Relaxed structures from a DFT study of these cases:
- the added Ir atom (originally bonded to 3 Ir) carrying 2 Cl and 3 CO on Ir(111) with an adatom
- the added Ir atom (originally bonded to 3 Ir) carrying 2 Cl and 2 CO on Ir(111) with an adatom
- the reaction IrCl2(CO)2* + CO(g) → IrCl2(CO)3* at the added Ir atom (originally bonded to 3 Ir) on Ir(111) with an adatom
- the reaction IrCl2(CO)3* → IrCl2(CO)3(g) at the added Ir atom (originally bonded to 3 Ir) on Ir(111) with an adatom
- the reaction Ir* + 2 HCl(g) + 3 CO(g) → IrCl2(CO)3(g) + H2(g) at the added Ir atom (originally bonded to 3 Ir) on Ir(111) with an adatom
- the etch reaction Ir(s) + 2 HCl(g) + 3 CO(g) → IrCl2(CO)3(g) + H2(g) of bulk Ir (Fm-3m)

They can include metastable forms and reference structures, such as a clean host or a free molecule. Learned potentials proposed many of the starting structures, and made any amorphous part.

A slab (3 C, 2 Cl, 76 Ir and 3 O atoms), relaxed in r2SCAN+rVV10 with the first 25 atoms held:
84
Lattice="13.5546 0 0 6.7773 11.7386 0 0 0 25" pbc="T T F"
Ir 1.356 0.783 6
Ir 4.066 0.783 6
Ir 6.777 0.783 6
Ir 9.488 0.783 6
Ir 12.199 0.783 6
Ir 2.711 3.13 6
Ir 5.422 3.13 6
Ir 8.133 3.13 6
Ir 10.844 3.13 6
Ir 13.555 3.13 6
Ir 4.066 5.478 6
Ir 6.777 5.478 6
Ir 9.488 5.478 6
Ir 12.199 5.478 6
Ir 14.91 5.478 6
Ir 5.422 7.826 6
Ir 8.133 7.826 6
Ir 10.844 7.826 6
Ir 13.555 7.826 6
Ir 16.265 7.826 6
Ir 6.777 10.173 6
Ir 9.488 10.173 6
Ir 12.199 10.173 6
Ir 14.91 10.173 6
Ir 17.621 10.173 6
Ir 2.707 1.567 8.14
Ir 5.422 1.572 8.136
Ir 8.137 1.579 8.14
Ir 10.842 1.575 8.139
Ir 13.552 1.572 8.136
Ir 4.073 3.917 8.14
Ir 14.902 3.912 8.135
Ir 13.545 6.257 8.138
Ir 16.272 6.258 8.136
Ir 12.19 8.599 8.14
Ir 14.911 8.608 8.145
Ir 17.63 8.603 8.15
Ir 8.133 10.948 8.139
Ir 10.839 10.952 8.137
Ir 13.557 10.955 8.145
Ir 16.266 10.955 8.146
Ir 18.981 10.952 8.136
Ir 6.798 3.93 8.167
Ir 9.479 3.941 8.195
Ir 12.177 3.926 8.172
Ir 5.449 6.263 8.169
Ir 8.14 6.256 8.202
Ir 10.815 6.255 8.194
Ir 6.788 8.584 8.168
Ir 9.484 8.582 8.166
Ir 2.713 0.013 10.291
Ir 5.421 0.001 10.286
Ir 13.557 0.006 10.289
Ir 4.056 2.34 10.29
Ir 6.75 2.297 10.281
Ir 9.505 2.288 10.29
Ir 12.211 2.322 10.291
Ir 14.906 2.35 10.292
Ir 2.707 4.69 10.289
Ir 5.367 4.676 10.292
Ir 13.583 4.698 10.291
Ir 14.915 7.042 10.289
Ir 17.594 7.044 10.291
Ir 12.258 7.058 10.289
Ir 8.123 9.448 10.292
Ir 10.873 9.439 10.282
Ir 13.564 9.397 10.291
Ir 16.27 9.388 10.294
Ir 18.962 9.414 10.291
Ir 14.909 11.727 10.291
Ir 17.625 11.735 10.289
Ir 10.873 4.679 10.383
Ir 6.74 7.065 10.371
Ir 8.091 4.613 10.52
Ir 9.539 7.119 10.511
C 7.76 4.084 12.374
C 9.832 7.67 12.377
Cl 10.853 4.698 12.771
Cl 6.761 7.06 12.76
Ir 8.809 5.887 12.888
O 7.275 3.283 13.08
O 10.296 8.511 13.054
C 8.808 5.882 14.735
O 8.81 5.879 15.88

A molecule (3 C, 2 Cl, 1 Ir and 3 O atoms, net moment 1 μB), relaxed in r2SCAN+rVV10:
9
pbc="F F F"
Ir -0.04 -0.24 0.451
Cl 1.439 -1.791 1.393
Cl -1.836 -1.51 1.253
C -1.319 1.125 0.187
O -2.105 1.935 0.049
C 1.471 0.886 0.306
O 2.392 1.548 0.242
C -0.02 -0.918 -1.376
O 0.018 -1.035 -2.506

A molecule (3 C, 2 Cl, 1 Ir and 3 O atoms, net moment 1 μB), relaxed in r2SCAN+rVV10:
9
pbc="F F F"
Ir -0.169 0.162 0.21
Cl -1.252 1.724 -1.183
Cl 0.418 -0.925 2.216
C 1.169 1.504 0.597
O 1.955 2.289 0.821
C 0.85 -0.815 -1.051
O 1.466 -1.402 -1.808
C -1.755 -0.944 0.125
O -2.681 -1.593 0.074
